Relaxed structures: F-43m ZnTe(100) on P4/nmm CaHCl(001)

4 cells of ZnTe(100) on 5 of CaHCl(001), with [01-1] along [120]; the film is strained by −1.1% and −1.1% in the plane and +1.2% along its normal. The learned potential PET-MAD placed the film on the substrate, for up to three pairs of terminations. DFT then relaxed up to 6 Å on each side of the interface, with the rest of the substrate held and the rest of the film rigid, and the same atoms of each slab alone.

The interface (30 Ca, 30 Cl, 30 H, 24 Te and 24 Zn atoms), relaxed in r2SCAN+rVV10:
138
Lattice="3.8077 7.6155 0 -7.6155 3.8077 0 0 0 51.2" pbc="T T F"
Cl -5.71 3.813 6.848
Cl -1.902 3.813 6.848
Cl 1.905 3.813 6.848
Cl -1.902 7.621 6.848
Cl 1.905 7.621 6.848
Ca -3.806 1.907 7.996
Ca 0.002 1.907 7.996
Ca -3.806 5.715 7.996
Ca 0.002 5.715 7.996
Ca -3.806 9.522 7.996
H -0.001 0.002 9.306
H -1.905 1.907 9.306
H -3.809 3.809 9.306
H -0.001 3.809 9.306
H -5.713 5.715 9.306
H -1.905 5.715 9.306
H 1.902 5.715 9.306
H -3.809 7.617 9.306
H -0.001 7.617 9.306
H -1.905 9.523 9.306
Ca -5.714 3.81 10.617
Ca -1.906 3.811 10.617
Ca 1.901 3.81 10.617
Ca -1.906 7.618 10.617
Ca 1.901 7.618 10.617
Cl -3.808 1.904 11.676
Cl 0 1.904 11.676
Cl -3.808 5.712 11.676
Cl 0 5.712 11.676
Cl -3.808 9.519 11.676
Cl -5.712 3.808 13.72
Cl -1.904 3.808 13.72
Cl 1.904 3.808 13.72
Cl -1.904 7.615 13.72
Cl 1.904 7.615 13.72
Ca -3.808 1.904 14.78
Ca 0 1.904 14.78
Ca -3.808 5.712 14.78
Ca 0 5.712 14.78
Ca -3.808 9.519 14.78
H 0 0 16.102
H -1.904 1.904 16.102
H -3.808 3.808 16.102
H 0 3.808 16.102
H -5.712 5.712 16.102
H -1.904 5.712 16.102
H 1.904 5.712 16.102
H -3.808 7.615 16.102
H 0 7.615 16.102
H -1.904 9.519 16.102
Ca -5.712 3.808 17.424
Ca -1.904 3.808 17.424
Ca 1.904 3.808 17.424
Ca -1.904 7.615 17.424
Ca 1.904 7.615 17.424
Cl -3.808 1.904 18.484
Cl 0 1.904 18.484
Cl -3.808 5.712 18.484
Cl 0 5.712 18.484
Cl -3.808 9.519 18.484
Cl -5.712 3.808 20.528
Cl -1.904 3.808 20.528
Cl 1.904 3.808 20.528
Cl -1.904 7.615 20.528
Cl 1.904 7.615 20.528
Ca -3.809 1.906 21.574
Ca -0.004 1.906 21.578
Ca -3.806 5.706 21.577
Ca -0.003 5.709 21.578
Ca -3.798 9.518 21.585
H 0.006 0.012 22.878
H -1.927 1.911 22.906
H -3.806 3.804 22.935
H -0.009 3.803 22.884
H -5.706 5.706 22.896
H -1.91 5.704 22.91
H 1.906 5.709 22.867
H -3.799 7.6 22.887
H -0.005 7.619 22.9
H -1.879 9.521 22.904
Ca -5.721 3.821 24.211
Ca -1.896 3.811 24.229
Ca -5.71 7.615 24.164
Ca -1.904 7.604 24.204
Ca 1.91 7.605 24.164
Cl -3.79 9.538 25.239
Cl -0.034 1.911 25.314
Cl 0.048 5.676 25.303
Cl -3.819 5.744 25.399
Cl -0.02 9.467 25.43
Zn 0.367 9.025 28.402
Te -2.243 3.531 28.731
Zn -5.259 6.988 28.671
Te -6.346 4.8 28.755
Te -0.708 6.843 28.775
Te -4.257 9.213 28.822
Zn -0.523 2.252 30.328
Zn -4.291 4.173 30.345
Zn 1.313 6.113 30.377
Zn -2.446 8.03 30.396
Te 0.42 4.162 31.913
Te -3.398 6.098 31.922
Te 2.306 8.006 31.921
Te -1.456 9.915 31.933
Zn -1.485 5.14 33.459
Zn -5.292 7.044 33.459
Zn 0.419 8.948 33.459
Zn -3.388 10.852 33.459
Te -2.436 3.236 34.999
Te -6.244 5.14 34.999
Te -0.533 7.044 34.999
Te -4.34 8.948 34.999
Zn -0.533 2.284 36.539
Zn -4.34 4.188 36.539
Zn 1.371 6.092 36.539
Zn -2.436 7.996 36.539
Te 0.419 4.188 38.079
Te -3.388 6.092 38.079
Te 2.323 7.996 38.079
Te -1.485 9.9 38.079
Zn -1.485 5.14 39.619
Zn -5.292 7.044 39.619
Zn 0.419 8.948 39.619
Zn -3.388 10.852 39.619
Te -2.433 3.251 41.159
Te -6.253 5.128 41.16
Te -0.541 7.032 41.16
Te -4.337 8.962 41.159
Zn -0.534 2.286 42.715
Zn -4.344 4.189 42.716
Zn 1.368 6.093 42.716
Zn -2.438 7.998 42.715
Te 0.678 4.059 44.324
Te -3.666 6.232 44.32
Te 2.046 8.136 44.32
Te -1.226 9.771 44.324
Zn -1.497 5.143 44.371
Zn -3.4 10.855 44.371

The strained slab of F-43m ZnTe(100) alone (24 Te and 24 Zn atoms), relaxed in r2SCAN+rVV10:
48
Lattice="3.8077 7.6155 0 -7.6155 3.8077 0 0 0 28.8" pbc="T T F"
Zn -5.291 7.04 6.546
Zn 0.42 8.943 6.548
Te -2.296 3.509 6.615
Te -6.381 4.859 6.614
Te -0.669 6.762 6.615
Te -4.2 9.22 6.615
Zn -0.532 2.278 8.216
Zn -4.339 4.182 8.216
Zn 1.373 6.086 8.216
Zn -2.436 7.989 8.216
Te 0.434 4.175 9.78
Te -3.402 6.093 9.78
Te 2.309 7.997 9.78
Te -1.47 9.887 9.78
Zn -1.485 5.133 11.318
Zn -5.293 7.037 11.318
Zn 0.419 8.941 11.318
Zn -3.389 10.844 11.318
Te -2.437 3.229 12.859
Te -6.245 5.133 12.859
Te -0.533 7.037 12.859
Te -4.341 8.941 12.859
Zn -0.533 2.277 14.399
Zn -4.341 4.181 14.399
Zn 1.371 6.085 14.399
Zn -2.437 7.989 14.399
Te 0.419 4.181 15.939
Te -3.389 6.085 15.939
Te 2.323 7.989 15.939
Te -1.485 9.892 15.939
Zn -1.485 5.133 17.479
Zn -5.293 7.037 17.479
Zn 0.419 8.941 17.479
Zn -3.389 10.844 17.479
Te -2.433 3.243 19.019
Te -6.254 5.121 19.02
Te -0.542 7.025 19.02
Te -4.337 8.955 19.019
Zn -0.535 2.279 20.574
Zn -4.344 4.182 20.576
Zn 1.367 6.086 20.576
Zn -2.439 7.99 20.574
Te 0.677 4.052 22.184
Zn -1.497 5.136 22.231
Te -3.667 6.225 22.179
Te 2.045 8.129 22.179
Te -1.227 9.763 22.184
Zn -3.401 10.847 22.231

The interface (30 Ca, 30 Cl, 30 H, 24 Te and 24 Zn atoms), relaxed in r2SCAN+rVV10:
138
Lattice="3.8077 7.6155 0 -7.6155 3.8077 0 0 0 53.76" pbc="T T F"
Cl -5.71 3.813 6.541
Cl -1.902 3.813 6.541
Cl 1.905 3.813 6.541
Cl -1.902 7.621 6.541
Cl 1.905 7.621 6.541
Ca -3.806 1.907 7.69
Ca 0.002 1.907 7.69
Ca -3.806 5.715 7.69
Ca 0.002 5.715 7.69
Ca -3.806 9.522 7.69
H -0.001 0.002 8.999
H -1.905 1.907 8.999
H -3.809 3.809 8.999
H -0.001 3.809 8.999
H -5.713 5.715 8.999
H -1.905 5.715 8.999
H 1.902 5.715 8.999
H -3.809 7.617 8.999
H -0.001 7.617 8.999
H -1.905 9.523 8.999
Ca -5.714 3.81 10.31
Ca -1.906 3.811 10.31
Ca 1.901 3.81 10.31
Ca -1.906 7.618 10.31
Ca 1.901 7.618 10.31
Cl -3.808 1.904 11.37
Cl 0 1.904 11.37
Cl -3.808 5.712 11.37
Cl 0 5.712 11.37
Cl -3.808 9.519 11.37
Cl -5.712 3.808 13.414
Cl -1.904 3.808 13.414
Cl 1.904 3.808 13.414
Cl -1.904 7.615 13.414
Cl 1.904 7.615 13.414
Ca -3.808 1.904 14.473
Ca 0 1.904 14.473
Ca -3.808 5.712 14.473
Ca 0 5.712 14.473
Ca -3.808 9.519 14.473
H 0 0 15.796
H -1.904 1.904 15.796
H -3.808 3.808 15.796
H 0 3.808 15.796
H -5.712 5.712 15.796
H -1.904 5.712 15.796
H 1.904 5.712 15.796
H -3.808 7.615 15.796
H 0 7.615 15.796
H -1.904 9.519 15.796
Ca -5.712 3.808 17.118
Ca -1.904 3.808 17.118
Ca 1.904 3.808 17.118
Ca -1.904 7.615 17.118
Ca 1.904 7.615 17.118
Cl -3.808 1.904 18.177
Cl 0 1.904 18.177
Cl -3.808 5.712 18.177
Cl 0 5.712 18.177
Cl -3.808 9.519 18.177
Cl -5.712 3.808 20.221
Cl -1.904 3.808 20.221
Cl 1.904 3.808 20.221
Cl -1.904 7.615 20.221
Cl 1.904 7.615 20.221
Ca -3.808 1.904 21.28
Ca 0.002 1.901 21.277
Ca -3.807 5.712 21.283
Ca 0.004 5.712 21.279
Ca -3.808 9.52 21.276
H -1.9 1.897 22.585
H -3.81 3.805 22.576
H 0.008 3.802 22.58
H -5.714 5.711 22.592
H -1.895 5.713 22.572
H 1.911 5.713 22.591
H -3.808 7.622 22.587
H 0.005 7.617 22.588
H 3.807 7.613 22.594
H -1.911 9.521 22.585
Ca -5.715 3.806 23.895
Ca -1.896 3.804 23.87
Ca -5.709 7.618 23.897
Ca -1.901 7.618 23.882
Ca 1.907 7.613 23.901
Cl -3.822 1.924 25.009
Cl -0.005 1.909 25.046
Cl -3.768 5.701 24.978
Cl -0.002 5.695 25.011
Cl -3.809 9.516 25.066
Te -5.272 5.793 28.22
Te 0.565 7.757 28.23
Zn -3.822 5.165 30.14
Zn -0.851 8.453 30.149
Zn 0.97 2.669 30.173
Zn 1.901 6.979 30.171
Te -0.466 1.026 31.614
Te -4.243 2.994 31.583
Te 1.445 4.832 31.596
Te -2.334 6.794 31.567
Zn -2.352 2.032 33.148
Zn -6.162 3.892 33.149
Zn -0.46 5.799 33.141
Zn -4.235 7.734 33.142
Te -1.399 3.912 34.683
Te -5.206 5.816 34.683
Te 0.505 7.72 34.683
Te -3.302 9.624 34.683
Zn 0.505 2.96 36.223
Zn -3.302 4.864 36.223
Zn 2.409 6.768 36.223
Zn -1.398 8.672 36.223
Te -0.446 1.056 37.763
Te -4.254 2.96 37.763
Te 1.457 4.864 37.763
Te -2.35 6.768 37.763
Zn -2.35 2.008 39.303
Zn -6.158 3.912 39.303
Zn -0.447 5.816 39.303
Zn -4.254 7.72 39.303
Te -1.399 3.912 40.844
Te -5.206 5.816 40.844
Te 0.505 7.72 40.844
Te -3.302 9.624 40.844
Zn 0.523 2.948 42.375
Zn -3.32 4.874 42.375
Zn 2.392 6.777 42.375
Zn -1.381 8.659 42.375
Te -0.449 1.058 43.933
Te -4.26 2.96 43.928
Te 1.452 4.864 43.928
Te -2.353 6.769 43.933
Zn -6.413 3.405 45.348
Zn -0.702 5.309 45.348
Zn -2.104 2.514 45.35
Zn -4.008 8.225 45.35
Te -1.413 3.915 47.284
Te -3.316 9.627 47.284

The strained slab of F-43m ZnTe(100) alone (24 Te and 24 Zn atoms), relaxed in r2SCAN+rVV10:
48
Lattice="3.8077 7.6155 0 -7.6155 3.8077 0 0 0 33.6" pbc="T T F"
Te -5.195 5.811 7.256
Te 0.512 7.704 7.256
Zn 1.032 2.703 9.192
Zn -3.802 5.122 9.193
Zn 1.909 7.023 9.193
Zn -0.872 8.415 9.192
Te -0.434 1.055 10.628
Te -4.241 2.959 10.628
Te 1.47 4.861 10.63
Te -2.338 6.767 10.63
Zn -2.33 2.022 12.183
Zn -6.156 3.888 12.182
Zn -0.445 5.792 12.183
Zn -4.234 7.733 12.184
Te -1.387 3.907 13.719
Te -5.195 5.811 13.719
Te 0.516 7.715 13.719
Te -3.291 9.619 13.719
Zn 0.516 2.955 15.26
Zn -3.291 4.859 15.26
Zn 2.42 6.763 15.26
Zn -1.387 8.667 15.26
Te -0.435 1.051 16.8
Te -4.243 2.955 16.8
Te 1.468 4.859 16.8
Te -2.339 6.763 16.8
Zn -2.339 2.003 18.34
Zn -6.147 3.907 18.34
Zn -0.436 5.811 18.34
Zn -4.243 7.715 18.34
Te -1.387 3.907 19.88
Te -5.195 5.811 19.88
Te 0.516 7.715 19.88
Te -3.291 9.619 19.88
Zn 0.534 2.943 21.412
Zn -3.309 4.869 21.412
Zn 2.403 6.773 21.412
Zn -1.37 8.655 21.412
Te -0.438 1.053 22.969
Te -4.249 2.955 22.964
Te 1.463 4.859 22.964
Te -2.342 6.765 22.969
Zn -2.093 2.509 24.386
Zn -6.402 3.4 24.385
Zn -0.691 5.304 24.385
Zn -3.997 8.22 24.386
Te -1.402 3.91 26.321
Te -3.305 9.622 26.321
